Relaxed structures from a DFT study of an adlayer of CH3O on Al-terminated Al3Ta(110)

They can include metastable forms and reference structures, such as a clean host or a free molecule. Learned potentials proposed many of the starting structures, and made any amorphous part.

A slab (Al66CH3OTa18), relaxed in rev-vdW-DF2 with the first 48 atoms held:
89
Lattice="10.8783 0 0 -2.7196 12.8247 0 0 0 25" pbc="T T F"
Al 1.36 2.138 6
Al 4.079 2.138 6
Al 6.799 2.138 6
Al 9.518 2.138 6
Al -1.36 6.412 6
Al 1.36 6.412 6
Al 4.079 6.412 6
Al 6.799 6.412 6
Al -1.36 10.687 6
Al 1.36 10.687 6
Al 4.079 10.687 6
Al 6.799 10.687 6
Al 0 0 7.36
Ta 2.72 0 7.36
Al 5.439 0 7.36
Ta 8.159 0 7.36
Ta 0 4.275 7.36
Al 2.72 4.275 7.36
Ta 5.439 4.275 7.36
Al 8.159 4.275 7.36
Al 0 8.55 7.36
Ta 2.72 8.55 7.36
Al 5.439 8.55 7.36
Ta 8.159 8.55 7.36
Al 1.36 2.138 8.72
Al 4.079 2.138 8.72
Al 6.799 2.138 8.72
Al 9.518 2.138 8.72
Al -1.36 6.412 8.72
Al 1.36 6.412 8.72
Al 4.079 6.412 8.72
Al 6.799 6.412 8.72
Al -1.36 10.687 8.72
Al 1.36 10.687 8.72
Al 4.079 10.687 8.72
Al 6.799 10.687 8.72
Ta 0 0 10.079
Al 2.72 0 10.079
Ta 5.439 0 10.079
Al 8.159 0 10.079
Al 0 4.275 10.079
Ta 2.72 4.275 10.079
Al 5.439 4.275 10.079
Ta 8.159 4.275 10.079
Ta 0 8.55 10.079
Al 2.72 8.55 10.079
Ta 5.439 8.55 10.079
Al 8.159 8.55 10.079
Al 1.363 2.14 11.412
Al 4.079 2.135 11.412
Al 6.798 2.136 11.41
Al 9.515 2.141 11.411
Al -1.354 6.418 11.433
Al 1.353 6.419 11.434
Al 4.073 6.413 11.42
Al 6.804 6.412 11.421
Al -1.363 10.688 11.41
Al 1.364 10.688 11.409
Al 4.081 10.687 11.414
Al 6.797 10.688 11.411
Ta 0.001 4.279 12.749
Ta 8.157 0.001 12.789
Ta 5.437 4.266 12.793
Ta 2.721 8.545 12.788
Ta 8.158 8.546 12.788
Ta 0.003 12.811 12.799
Al -0.001 8.564 12.903
Al 10.875 0.005 13.004
Al 2.714 4.281 13.015
Al 8.164 4.284 13.013
Al 5.439 8.543 13.005
Al 2.723 12.823 12.997
Al 4.071 2.134 14.049
Al 6.806 2.138 14.047
Al 9.531 2.153 14.048
Al 4.084 10.682 14.049
Al 6.798 10.682 14.046
Al 1.348 2.149 14.051
Al -1.358 6.406 14.143
Al 1.358 6.406 14.143
Al 4.086 6.422 14.066
Al 6.791 6.423 14.067
Al -1.371 10.68 14.052
Al 1.369 10.68 14.054
O 0 6.678 15.456
H 0.874 8.322 16.413
C 0 7.66 16.518
H -0.917 8.266 16.464
H 0.044 7.137 17.484

A slab (Al66CH3OTa18), relaxed in rev-vdW-DF2 with the first 48 atoms held:
89
Lattice="10.8783 0 0 -2.7196 12.8247 0 0 0 25" pbc="T T F"
Al 1.36 2.138 6
Al 4.079 2.138 6
Al 6.799 2.138 6
Al 9.518 2.138 6
Al -1.36 6.412 6
Al 1.36 6.412 6
Al 4.079 6.412 6
Al 6.799 6.412 6
Al -1.36 10.687 6
Al 1.36 10.687 6
Al 4.079 10.687 6
Al 6.799 10.687 6
Al 0 0 7.36
Ta 2.72 0 7.36
Al 5.439 0 7.36
Ta 8.159 0 7.36
Ta 0 4.275 7.36
Al 2.72 4.275 7.36
Ta 5.439 4.275 7.36
Al 8.159 4.275 7.36
Al 0 8.55 7.36
Ta 2.72 8.55 7.36
Al 5.439 8.55 7.36
Ta 8.159 8.55 7.36
Al 1.36 2.138 8.72
Al 4.079 2.138 8.72
Al 6.799 2.138 8.72
Al 9.518 2.138 8.72
Al -1.36 6.412 8.72
Al 1.36 6.412 8.72
Al 4.079 6.412 8.72
Al 6.799 6.412 8.72
Al -1.36 10.687 8.72
Al 1.36 10.687 8.72
Al 4.079 10.687 8.72
Al 6.799 10.687 8.72
Ta 0 0 10.079
Al 2.72 0 10.079
Ta 5.439 0 10.079
Al 8.159 0 10.079
Al 0 4.275 10.079
Ta 2.72 4.275 10.079
Al 5.439 4.275 10.079
Ta 8.159 4.275 10.079
Ta 0 8.55 10.079
Al 2.72 8.55 10.079
Ta 5.439 8.55 10.079
Al 8.159 8.55 10.079
Al 1.358 2.138 11.411
Al 4.076 2.138 11.41
Al 6.803 2.138 11.409
Al 9.521 2.136 11.414
Al -1.36 6.411 11.41
Al 1.357 6.416 11.411
Al 4.082 6.415 11.412
Al 6.799 6.41 11.412
Al -1.354 10.687 11.421
Al 1.366 10.693 11.433
Al 4.073 10.694 11.434
Al 6.793 10.688 11.42
Ta 2.721 8.554 12.749
Ta -0.002 4.275 12.789
Ta 5.442 4.261 12.8
Ta 8.157 8.54 12.793
Ta -0.001 12.82 12.788
Ta 5.44 12.82 12.788
Al 5.439 0.014 12.903
Al 2.717 4.279 13.004
Al 8.162 4.272 12.996
Al 0.006 8.559 13.013
Al 5.434 8.555 13.016
Al 8.159 12.817 13.005
Al 1.359 2.131 14.046
Al 9.523 2.132 14.049
Al -1.352 6.413 14.047
Al 1.373 6.427 14.048
Al 6.791 6.408 14.049
Al 4.068 2.128 14.052
Al 6.808 2.13 14.053
Al 4.067 6.423 14.051
Al -1.367 10.697 14.067
Al 1.362 10.681 14.143
Al 4.079 10.68 14.143
Al 6.805 10.697 14.066
O 2.72 10.949 15.457
H 3.515 12.673 16.343
C 2.724 11.928 16.521
H 1.75 12.44 16.556
H 2.907 11.413 17.475

A slab (Al66CH3OTa18), relaxed in rev-vdW-DF2 with the first 48 atoms held:
89
Lattice="10.8783 0 0 -2.7196 12.8247 0 0 0 25" pbc="T T F"
Al 1.36 2.138 6
Al 4.079 2.138 6
Al 6.799 2.138 6
Al 9.518 2.138 6
Al -1.36 6.412 6
Al 1.36 6.412 6
Al 4.079 6.412 6
Al 6.799 6.412 6
Al -1.36 10.687 6
Al 1.36 10.687 6
Al 4.079 10.687 6
Al 6.799 10.687 6
Al 0 0 7.36
Ta 2.72 0 7.36
Al 5.439 0 7.36
Ta 8.159 0 7.36
Ta 0 4.275 7.36
Al 2.72 4.275 7.36
Ta 5.439 4.275 7.36
Al 8.159 4.275 7.36
Al 0 8.55 7.36
Ta 2.72 8.55 7.36
Al 5.439 8.55 7.36
Ta 8.159 8.55 7.36
Al 1.36 2.138 8.72
Al 4.079 2.138 8.72
Al 6.799 2.138 8.72
Al 9.518 2.138 8.72
Al -1.36 6.412 8.72
Al 1.36 6.412 8.72
Al 4.079 6.412 8.72
Al 6.799 6.412 8.72
Al -1.36 10.687 8.72
Al 1.36 10.687 8.72
Al 4.079 10.687 8.72
Al 6.799 10.687 8.72
Ta 0 0 10.079
Al 2.72 0 10.079
Ta 5.439 0 10.079
Al 8.159 0 10.079
Al 0 4.275 10.079
Ta 2.72 4.275 10.079
Al 5.439 4.275 10.079
Ta 8.159 4.275 10.079
Ta 0 8.55 10.079
Al 2.72 8.55 10.079
Ta 5.439 8.55 10.079
Al 8.159 8.55 10.079
Al 1.359 2.137 11.41
Al 4.077 2.142 11.41
Al 6.801 2.14 11.411
Al 9.519 2.136 11.412
Al 1.365 6.413 11.422
Al 4.086 6.413 11.431
Al 6.791 6.415 11.432
Al 9.513 6.413 11.421
Al -1.358 10.688 11.412
Al 1.358 10.689 11.41
Al 4.077 10.69 11.412
Al 6.802 10.69 11.412
Ta 5.44 4.265 12.738
Ta 2.717 0 12.788
Ta -0.002 4.269 12.795
Ta 2.718 8.551 12.784
Ta 8.16 8.551 12.784
Ta 5.443 12.815 12.798
Al 5.439 8.558 12.92
Al 5.438 0.001 13.005
Al 2.731 4.293 13.025
Al 8.147 4.292 13.025
Al 0.001 8.547 13.002
Al -2.718 12.822 13
Al 1.368 2.141 14.045
Al 6.787 2.148 14.046
Al 9.511 2.137 14.046
Al 4.09 2.151 14.044
Al -1.357 10.684 14.047
Al 1.361 10.683 14.045
Al -1.356 6.428 14.066
Al 1.355 6.428 14.067
Al 4.079 6.437 14.14
Al 6.799 6.437 14.139
Al 4.073 10.678 14.055
Al 6.803 10.679 14.057
O 5.44 6.635 15.474
H 5.414 4.852 16.587
C 5.44 5.944 16.74
H 6.349 6.215 17.296
H 4.559 6.256 17.318

A slab (Al66CH3OTa18), relaxed in rev-vdW-DF2 with the first 48 atoms held:
89
Lattice="10.8783 0 0 -2.7196 12.8247 0 0 0 25" pbc="T T F"
Al 1.36 2.138 6
Al 4.079 2.138 6
Al 6.799 2.138 6
Al 9.518 2.138 6
Al -1.36 6.412 6
Al 1.36 6.412 6
Al 4.079 6.412 6
Al 6.799 6.412 6
Al -1.36 10.687 6
Al 1.36 10.687 6
Al 4.079 10.687 6
Al 6.799 10.687 6
Al 0 0 7.36
Ta 2.72 0 7.36
Al 5.439 0 7.36
Ta 8.159 0 7.36
Ta 0 4.275 7.36
Al 2.72 4.275 7.36
Ta 5.439 4.275 7.36
Al 8.159 4.275 7.36
Al 0 8.55 7.36
Ta 2.72 8.55 7.36
Al 5.439 8.55 7.36
Ta 8.159 8.55 7.36
Al 1.36 2.138 8.72
Al 4.079 2.138 8.72
Al 6.799 2.138 8.72
Al 9.518 2.138 8.72
Al -1.36 6.412 8.72
Al 1.36 6.412 8.72
Al 4.079 6.412 8.72
Al 6.799 6.412 8.72
Al -1.36 10.687 8.72
Al 1.36 10.687 8.72
Al 4.079 10.687 8.72
Al 6.799 10.687 8.72
Ta 0 0 10.079
Al 2.72 0 10.079
Ta 5.439 0 10.079
Al 8.159 0 10.079
Al 0 4.275 10.079
Ta 2.72 4.275 10.079
Al 5.439 4.275 10.079
Ta 8.159 4.275 10.079
Ta 0 8.55 10.079
Al 2.72 8.55 10.079
Ta 5.439 8.55 10.079
Al 8.159 8.55 10.079
Al 1.362 2.14 11.411
Al 4.079 2.136 11.412
Al 6.798 2.137 11.41
Al 9.516 2.142 11.41
Al -1.353 6.413 11.431
Al 1.352 6.415 11.432
Al 4.074 6.414 11.421
Al 6.804 6.413 11.422
Al -1.362 10.69 11.412
Al 1.363 10.69 11.412
Al 4.081 10.688 11.412
Al 6.797 10.689 11.41
Ta 0.001 4.266 12.738
Ta 8.156 0 12.788
Ta 5.437 4.269 12.795
Ta 2.721 8.551 12.784
Ta 8.157 8.551 12.784
Ta 0.003 12.815 12.798
Al -0.001 8.558 12.92
Al 10.877 0.001 13.005
Al 2.708 4.292 13.025
Al 8.17 4.293 13.025
Al 5.44 8.547 13.002
Al 2.721 12.822 13
Al 1.348 2.148 14.046
Al 4.072 2.137 14.046
Al 6.807 2.141 14.045
Al 9.529 2.151 14.044
Al 4.082 10.684 14.047
Al 6.8 10.683 14.045
Al -1.36 6.437 14.14
Al 1.36 6.438 14.14
Al 4.083 6.428 14.066
Al 6.794 6.428 14.067
Al -1.367 10.678 14.055
Al 1.364 10.679 14.056
O 0 6.635 15.475
H 0.001 4.85 16.585
C 0 5.943 16.74
H -0.895 6.233 17.307
H 0.896 6.234 17.307

A slab (Al66CH3OTa18), relaxed in rev-vdW-DF2 with the first 48 atoms held:
89
Lattice="10.8783 0 0 -2.7196 12.8247 0 0 0 25" pbc="T T F"
Al 1.36 2.138 6
Al 4.079 2.138 6
Al 6.799 2.138 6
Al 9.518 2.138 6
Al -1.36 6.412 6
Al 1.36 6.412 6
Al 4.079 6.412 6
Al 6.799 6.412 6
Al -1.36 10.687 6
Al 1.36 10.687 6
Al 4.079 10.687 6
Al 6.799 10.687 6
Al 0 0 7.36
Ta 2.72 0 7.36
Al 5.439 0 7.36
Ta 8.159 0 7.36
Ta 0 4.275 7.36
Al 2.72 4.275 7.36
Ta 5.439 4.275 7.36
Al 8.159 4.275 7.36
Al 0 8.55 7.36
Ta 2.72 8.55 7.36
Al 5.439 8.55 7.36
Ta 8.159 8.55 7.36
Al 1.36 2.138 8.72
Al 4.079 2.138 8.72
Al 6.799 2.138 8.72
Al 9.518 2.138 8.72
Al -1.36 6.412 8.72
Al 1.36 6.412 8.72
Al 4.079 6.412 8.72
Al 6.799 6.412 8.72
Al -1.36 10.687 8.72
Al 1.36 10.687 8.72
Al 4.079 10.687 8.72
Al 6.799 10.687 8.72
Ta 0 0 10.079
Al 2.72 0 10.079
Ta 5.439 0 10.079
Al 8.159 0 10.079
Al 0 4.275 10.079
Ta 2.72 4.275 10.079
Al 5.439 4.275 10.079
Ta 8.159 4.275 10.079
Ta 0 8.55 10.079
Al 2.72 8.55 10.079
Ta 5.439 8.55 10.079
Al 8.159 8.55 10.079
Al 1.363 2.14 11.412
Al 4.079 2.135 11.412
Al 6.798 2.136 11.41
Al 9.515 2.141 11.411
Al -1.354 6.418 11.432
Al 1.353 6.419 11.434
Al 4.074 6.413 11.42
Al 6.804 6.412 11.421
Al -1.363 10.688 11.41
Al 1.364 10.688 11.409
Al 4.081 10.686 11.414
Al 6.797 10.688 11.411
Ta 0.001 4.279 12.749
Ta 8.157 0 12.789
Ta 5.437 4.266 12.793
Ta 2.721 8.546 12.788
Ta 8.158 8.546 12.788
Ta 0.003 12.811 12.799
Al -0.001 8.564 12.903
Al 10.876 0.005 13.004
Al 2.714 4.281 13.016
Al 8.164 4.284 13.013
Al 5.439 8.543 13.005
Al 2.723 12.823 12.996
Al 4.071 2.134 14.049
Al 6.806 2.138 14.047
Al 9.531 2.153 14.048
Al 4.084 10.682 14.049
Al 6.798 10.682 14.046
Al 1.348 2.149 14.051
Al -1.358 6.406 14.142
Al 1.358 6.406 14.144
Al 4.085 6.422 14.066
Al 6.791 6.423 14.067
Al -1.371 10.679 14.052
Al 1.369 10.68 14.054
O -0.002 6.676 15.457
H 0.847 8.346 16.393
C -0.003 7.656 16.52
H -0.939 8.233 16.493
H 0.084 7.134 17.484

A slab (Al66C4H12O4Ta18), relaxed in rev-vdW-DF2 with the first 48 atoms held:
104
Lattice="10.8783 0 0 -2.7196 12.8247 0 0 0 25" pbc="T T F"
Al 1.36 2.138 6
Al 4.079 2.138 6
Al 6.799 2.138 6
Al 9.518 2.138 6
Al -1.36 6.412 6
Al 1.36 6.412 6
Al 4.079 6.412 6
Al 6.799 6.412 6
Al -1.36 10.687 6
Al 1.36 10.687 6
Al 4.079 10.687 6
Al 6.799 10.687 6
Al 0 0 7.36
Ta 2.72 0 7.36
Al 5.439 0 7.36
Ta 8.159 0 7.36
Ta 0 4.275 7.36
Al 2.72 4.275 7.36
Ta 5.439 4.275 7.36
Al 8.159 4.275 7.36
Al 0 8.55 7.36
Ta 2.72 8.55 7.36
Al 5.439 8.55 7.36
Ta 8.159 8.55 7.36
Al 1.36 2.138 8.72
Al 4.079 2.138 8.72
Al 6.799 2.138 8.72
Al 9.518 2.138 8.72
Al -1.36 6.412 8.72
Al 1.36 6.412 8.72
Al 4.079 6.412 8.72
Al 6.799 6.412 8.72
Al -1.36 10.687 8.72
Al 1.36 10.687 8.72
Al 4.079 10.687 8.72
Al 6.799 10.687 8.72
Ta 0 0 10.079
Al 2.72 0 10.079
Ta 5.439 0 10.079
Al 8.159 0 10.079
Al 0 4.275 10.079
Ta 2.72 4.275 10.079
Al 5.439 4.275 10.079
Ta 8.159 4.275 10.079
Ta 0 8.55 10.079
Al 2.72 8.55 10.079
Ta 5.439 8.55 10.079
Al 8.159 8.55 10.079
Al -1.359 6.411 11.41
Al 1.359 6.411 11.409
Al 4.081 6.411 11.41
Al 6.799 6.411 11.409
Al -1.359 10.688 11.41
Al 1.359 10.689 11.409
Al 4.08 10.688 11.41
Al 6.798 10.689 11.409
Al 1.36 2.137 11.469
Al 4.079 2.138 11.469
Al 6.799 2.137 11.468
Al 9.518 2.138 11.469
Ta 2.719 0.005 12.762
Ta 8.158 0.006 12.763
Ta 0.002 4.269 12.763
Ta 5.441 4.269 12.763
Ta 2.719 8.55 12.817
Ta 8.159 8.55 12.817
Al 2.72 4.301 12.908
Al 8.159 4.301 12.907
Al 2.72 12.799 12.908
Al 8.159 12.799 12.908
Al -0.001 8.55 12.99
Al 5.438 8.55 12.99
Al -1.344 6.392 14.054
Al 1.345 6.395 14.051
Al 4.094 6.392 14.054
Al 6.783 6.395 14.05
Al -1.345 10.708 14.054
Al 1.344 10.705 14.051
Al 4.094 10.708 14.054
Al 6.783 10.705 14.051
Al 1.356 2.137 14.267
Al 4.076 2.138 14.268
Al 6.795 2.138 14.267
Al 9.515 2.139 14.27
O -0.003 1.789 15.511
O 5.436 1.791 15.511
O 2.717 2.482 15.51
O 8.155 2.479 15.513
H 2.196 4.377 16.23
H 7.796 4.432 16.18
H 2.19 12.721 16.226
H 7.583 12.739 16.242
C 0.001 0.801 16.556
C 5.438 0.807 16.558
C 2.717 3.462 16.561
C 8.157 3.461 16.562
H 1.037 0.501 16.772
H 6.476 0.548 16.815
H 3.756 3.713 16.825
H 9.182 3.583 16.943
H 4.926 1.221 17.441
H 2.198 3.047 17.439
H 7.494 3.122 17.372
H 10.419 1.232 17.458

A slab (Al66C4H12O4Ta18), relaxed in rev-vdW-DF2 with the first 48 atoms held:
104
Lattice="10.8783 0 0 -2.7196 12.8247 0 0 0 25" pbc="T T F"
Al 1.36 2.138 6
Al 4.079 2.138 6
Al 6.799 2.138 6
Al 9.518 2.138 6
Al -1.36 6.412 6
Al 1.36 6.412 6
Al 4.079 6.412 6
Al 6.799 6.412 6
Al -1.36 10.687 6
Al 1.36 10.687 6
Al 4.079 10.687 6
Al 6.799 10.687 6
Al 0 0 7.36
Ta 2.72 0 7.36
Al 5.439 0 7.36
Ta 8.159 0 7.36
Ta 0 4.275 7.36
Al 2.72 4.275 7.36
Ta 5.439 4.275 7.36
Al 8.159 4.275 7.36
Al 0 8.55 7.36
Ta 2.72 8.55 7.36
Al 5.439 8.55 7.36
Ta 8.159 8.55 7.36
Al 1.36 2.138 8.72
Al 4.079 2.138 8.72
Al 6.799 2.138 8.72
Al 9.518 2.138 8.72
Al -1.36 6.412 8.72
Al 1.36 6.412 8.72
Al 4.079 6.412 8.72
Al 6.799 6.412 8.72
Al -1.36 10.687 8.72
Al 1.36 10.687 8.72
Al 4.079 10.687 8.72
Al 6.799 10.687 8.72
Ta 0 0 10.079
Al 2.72 0 10.079
Ta 5.439 0 10.079
Al 8.159 0 10.079
Al 0 4.275 10.079
Ta 2.72 4.275 10.079
Al 5.439 4.275 10.079
Ta 8.159 4.275 10.079
Ta 0 8.55 10.079
Al 2.72 8.55 10.079
Ta 5.439 8.55 10.079
Al 8.159 8.55 10.079
Al 1.359 2.139 11.409
Al 4.08 2.138 11.41
Al 6.798 2.139 11.409
Al 9.519 2.138 11.41
Al -1.36 10.686 11.409
Al 1.361 10.686 11.41
Al 4.079 10.686 11.409
Al 6.8 10.686 11.41
Al -1.36 6.412 11.469
Al 1.36 6.413 11.469
Al 4.079 6.412 11.469
Al 6.799 6.413 11.469
Ta 2.72 0 12.817
Ta 8.159 0 12.817
Ta -0.001 4.281 12.763
Ta 5.438 4.281 12.763
Ta 2.721 8.544 12.763
Ta 8.161 8.544 12.763
Al 2.72 4.25 12.907
Al 8.159 4.25 12.907
Al 0.001 8.575 12.908
Al 5.44 8.575 12.907
Al -0.001 0 12.99
Al 5.438 0 12.99
Al 1.344 2.155 14.051
Al 4.094 2.158 14.053
Al 6.783 2.155 14.051
Al 9.533 2.158 14.053
Al -1.375 10.67 14.05
Al 1.375 10.667 14.054
Al 4.064 10.67 14.05
Al 6.815 10.667 14.054
Al 1.356 6.412 14.27
Al 4.076 6.413 14.269
Al 6.795 6.412 14.271
Al 9.515 6.412 14.269
O 2.717 6.069 15.513
O 8.156 6.067 15.514
O -0.003 6.762 15.512
O 5.436 6.76 15.514
H 2.36 4.114 16.176
H 7.776 4.119 16.181
H -0.508 8.67 16.21
H 5.037 8.704 16.181
C 2.72 5.084 16.561
C 8.16 5.082 16.56
C 5.44 7.748 16.558
C 0.001 7.752 16.555
H 1.04 7.995 16.824
H 9.189 4.942 16.923
H 3.745 4.963 16.941
H 6.471 7.903 16.907
H 2.055 5.42 17.371
H 7.516 5.429 17.383
H -0.531 7.352 17.432
H 4.811 7.395 17.389

A slab (Al66C4H12O4Ta18), relaxed in rev-vdW-DF2 with the first 48 atoms held:
104
Lattice="10.8783 0 0 -2.7196 12.8247 0 0 0 25" pbc="T T F"
Al 1.36 2.138 6
Al 4.079 2.138 6
Al 6.799 2.138 6
Al 9.518 2.138 6
Al -1.36 6.412 6
Al 1.36 6.412 6
Al 4.079 6.412 6
Al 6.799 6.412 6
Al -1.36 10.687 6
Al 1.36 10.687 6
Al 4.079 10.687 6
Al 6.799 10.687 6
Al 0 0 7.36
Ta 2.72 0 7.36
Al 5.439 0 7.36
Ta 8.159 0 7.36
Ta 0 4.275 7.36
Al 2.72 4.275 7.36
Ta 5.439 4.275 7.36
Al 8.159 4.275 7.36
Al 0 8.55 7.36
Ta 2.72 8.55 7.36
Al 5.439 8.55 7.36
Ta 8.159 8.55 7.36
Al 1.36 2.138 8.72
Al 4.079 2.138 8.72
Al 6.799 2.138 8.72
Al 9.518 2.138 8.72
Al -1.36 6.412 8.72
Al 1.36 6.412 8.72
Al 4.079 6.412 8.72
Al 6.799 6.412 8.72
Al -1.36 10.687 8.72
Al 1.36 10.687 8.72
Al 4.079 10.687 8.72
Al 6.799 10.687 8.72
Ta 0 0 10.079
Al 2.72 0 10.079
Ta 5.439 0 10.079
Al 8.159 0 10.079
Al 0 4.275 10.079
Ta 2.72 4.275 10.079
Al 5.439 4.275 10.079
Ta 8.159 4.275 10.079
Ta 0 8.55 10.079
Al 2.72 8.55 10.079
Ta 5.439 8.55 10.079
Al 8.159 8.55 10.079
Al 1.358 2.139 11.41
Al 4.08 2.139 11.409
Al 6.798 2.139 11.41
Al 9.519 2.139 11.409
Al -1.361 10.687 11.41
Al 1.36 10.686 11.409
Al 4.078 10.687 11.41
Al 6.799 10.686 11.409
Al -1.36 6.413 11.469
Al 1.36 6.412 11.469
Al 4.079 6.413 11.469
Al 6.799 6.412 11.469
Ta 2.72 0 12.818
Ta 8.159 0 12.818
Ta -0.002 4.28 12.763
Ta 5.437 4.28 12.763
Ta 2.72 8.544 12.762
Ta 8.16 8.544 12.762
Al 2.719 4.249 12.908
Al 8.158 4.249 12.908
Al -0.001 8.576 12.908
Al 5.439 8.576 12.908
Al 0.001 0 12.991
Al 5.44 0 12.991
Al 1.344 2.158 14.054
Al 4.094 2.155 14.051
Al 6.783 2.158 14.054
Al 9.533 2.155 14.05
Al -1.374 10.666 14.054
Al 1.375 10.67 14.051
Al 4.065 10.666 14.054
Al 6.815 10.67 14.051
Al -1.356 6.413 14.267
Al 1.363 6.412 14.269
Al 4.083 6.413 14.267
Al 6.803 6.412 14.269
O 2.723 6.066 15.51
O 8.162 6.066 15.51
O 0.003 6.76 15.51
O 5.442 6.759 15.51
H 3.263 4.179 16.236
H 8.692 4.175 16.232
H 0.547 8.645 16.236
H 5.981 8.647 16.235
C 2.722 5.085 16.56
C 8.161 5.085 16.561
C 0.001 7.742 16.559
C 5.44 7.741 16.56
H 1.684 4.816 16.808
H 7.123 4.825 16.817
H -1.036 8.015 16.803
H 4.402 8.01 16.807
H 3.22 5.507 17.447
H 8.671 5.503 17.442
H 0.495 7.319 17.448
H 5.938 7.32 17.447

A slab (Al66C4H12O4Ta18), relaxed in rev-vdW-DF2 with the first 48 atoms held:
104
Lattice="10.8783 0 0 -2.7196 12.8247 0 0 0 25" pbc="T T F"
Al 1.36 2.138 6
Al 4.079 2.138 6
Al 6.799 2.138 6
Al 9.518 2.138 6
Al -1.36 6.412 6
Al 1.36 6.412 6
Al 4.079 6.412 6
Al 6.799 6.412 6
Al -1.36 10.687 6
Al 1.36 10.687 6
Al 4.079 10.687 6
Al 6.799 10.687 6
Al 0 0 7.36
Ta 2.72 0 7.36
Al 5.439 0 7.36
Ta 8.159 0 7.36
Ta 0 4.275 7.36
Al 2.72 4.275 7.36
Ta 5.439 4.275 7.36
Al 8.159 4.275 7.36
Al 0 8.55 7.36
Ta 2.72 8.55 7.36
Al 5.439 8.55 7.36
Ta 8.159 8.55 7.36
Al 1.36 2.138 8.72
Al 4.079 2.138 8.72
Al 6.799 2.138 8.72
Al 9.518 2.138 8.72
Al -1.36 6.412 8.72
Al 1.36 6.412 8.72
Al 4.079 6.412 8.72
Al 6.799 6.412 8.72
Al -1.36 10.687 8.72
Al 1.36 10.687 8.72
Al 4.079 10.687 8.72
Al 6.799 10.687 8.72
Ta 0 0 10.079
Al 2.72 0 10.079
Ta 5.439 0 10.079
Al 8.159 0 10.079
Al 0 4.275 10.079
Ta 2.72 4.275 10.079
Al 5.439 4.275 10.079
Ta 8.159 4.275 10.079
Ta 0 8.55 10.079
Al 2.72 8.55 10.079
Ta 5.439 8.55 10.079
Al 8.159 8.55 10.079
Al 1.359 2.139 11.409
Al 4.08 2.138 11.41
Al 6.798 2.139 11.409
Al 9.52 2.138 11.41
Al -1.36 10.686 11.409
Al 1.361 10.686 11.41
Al 4.079 10.686 11.409
Al 6.8 10.686 11.41
Al -1.36 6.412 11.469
Al 1.36 6.413 11.469
Al 4.079 6.412 11.469
Al 6.799 6.413 11.469
Ta 2.72 0 12.817
Ta 8.159 0 12.818
Ta -0.001 4.281 12.763
Ta 5.438 4.281 12.763
Ta 2.721 8.544 12.763
Ta 8.161 8.544 12.763
Al 2.72 4.25 12.908
Al 8.159 4.249 12.907
Al 0.001 8.575 12.908
Al 5.44 8.575 12.907
Al -0.001 0 12.99
Al 5.438 0 12.99
Al 1.344 2.155 14.051
Al 4.094 2.159 14.054
Al 6.783 2.155 14.051
Al 9.533 2.158 14.053
Al -1.375 10.67 14.05
Al 1.375 10.667 14.054
Al 4.064 10.67 14.05
Al 6.815 10.667 14.054
Al 1.356 6.413 14.269
Al 4.076 6.412 14.268
Al 6.795 6.412 14.27
Al 9.515 6.412 14.268
O 2.717 6.066 15.511
O 8.156 6.067 15.513
O -0.003 6.761 15.512
O 5.436 6.758 15.513
H 7.778 4.117 16.178
H 2.234 4.153 16.211
H -0.519 8.661 16.219
H 5.036 8.7 16.185
C 2.718 5.082 16.559
C 8.161 5.08 16.558
C 0 7.748 16.556
C 5.44 7.743 16.559
H 3.756 4.861 16.85
H 1.039 7.999 16.818
H 9.189 4.942 16.922
H 6.471 7.899 16.909
H 7.515 5.425 17.381
H 2.163 5.477 17.424
H -0.52 7.341 17.437
H 4.812 7.387 17.39
